Relaxed point defects in Ca2FeIr5B2 (P4/mbm)

Each is one defect in a periodic cell, named by the atoms that it adds and removes. Nearby atoms may have rearranged, and its site needn't be the most stable one. Unless it was free, the lattice is the bulk crystal's, which may come from another functional.

One Fe vacancy (B16Ca16Fe7Ir40, net moment 26.5 μB), relaxed in r2SCAN:
79
Lattice="0 9.6613 -5.9399 9.6613 0 -5.9399 0 -9.6613 -5.9399" pbc="T T T"
Ca 6.566 -1.699 -14.87
B 6.026 1.193 -14.841
Ir 6.929 -4.159 -13.372
Ir 9.032 -2.103 -13.393
Ir 4.867 -0.009 -13.37
Ir 7.581 0.653 -13.369
Ir 5.464 2.71 -13.362
Ir 9.604 4.848 -13.372
Ca 7.91 -6.487 -11.876
B 8.469 -3.632 -11.894
Ca 6.573 -1.7 -11.88
B 3.715 -1.228 -11.863
B 6.055 1.177 -11.868
Ca 3.149 1.724 -11.872
Ca 7.939 3.106 -11.882
B 8.428 5.925 -11.854
Ir 0.65 2.124 -10.451
Ir 7.516 -8.971 -10.421
Ir 5.452 -6.928 -10.382
Ir 6.921 -4.156 -10.391
Ir 4.228 -2.733 -10.386
Ir 9.023 -2.115 -10.42
Ir 2.166 -0.681 -10.415
Ir 4.869 -0.011 -10.373
Ir 7.593 0.654 -10.388
Ir 5.483 2.726 -10.394
Ir 2.721 4.195 -10.385
Ir 6.922 5.482 -10.395
Ir 9.012 7.507 -10.444
B 8.451 -3.682 -8.955
Fe 0.011 0.011 -8.988
Ca 7.94 -6.554 -8.917
Fe 4.831 -4.828 -8.9
Ca 1.746 -3.12 -8.923
Ca 6.674 -1.675 -8.861
B 3.666 -1.2 -8.896
B 6.029 1.206 -8.917
Ca 3.1 1.704 -8.919
Ca 7.944 3.126 -8.905
B 1.192 3.636 -8.924
Fe 4.814 4.838 -8.913
B 8.458 6.006 -8.905
Fe 9.659 -0.044 -8.759
Ir 0.666 -7.499 -7.391
Ir 2.731 -5.48 -7.434
Ir 0.007 -4.809 -7.433
Ir 6.956 -4.157 -7.434
Ir 4.221 -2.717 -7.423
Ir 2.111 -0.659 -7.429
Ir 4.843 0.005 -7.428
Ir 7.522 0.735 -7.357
Ir 0.646 2.106 -7.43
Ir 5.446 2.747 -7.435
Ir 2.693 4.188 -7.433
Ir 4.192 6.938 -7.434
Ir 2.182 9.015 -7.356
Ca 6.641 -1.696 -5.977
Ir 9.649 -0.063 -6.033
Ca 1.677 6.565 -5.964
B 1.216 -5.978 -5.945
Fe 4.826 -4.827 -5.942
Ca 1.738 -3.114 -5.942
B 3.637 -1.184 -5.938
Fe 0.008 -0.006 -5.943
B 5.958 1.239 -5.934
Ca 3.1 1.709 -5.945
B 1.192 3.627 -5.93
Fe 4.814 4.835 -5.945
Ir 4.189 -2.722 -4.454
Ir 2.09 -0.653 -4.454
Ir 4.828 -0.005 -4.466
Ir 0.635 2.084 -4.457
Ir 2.724 4.175 -4.463
Ir 0.004 4.819 -4.458
Ir 0.006 -4.821 -4.45
B 3.642 -1.194 -2.985
Ca 3.105 1.696 -2.967
B 1.194 3.627 -2.985
Ca 1.651 -3.061 -2.937
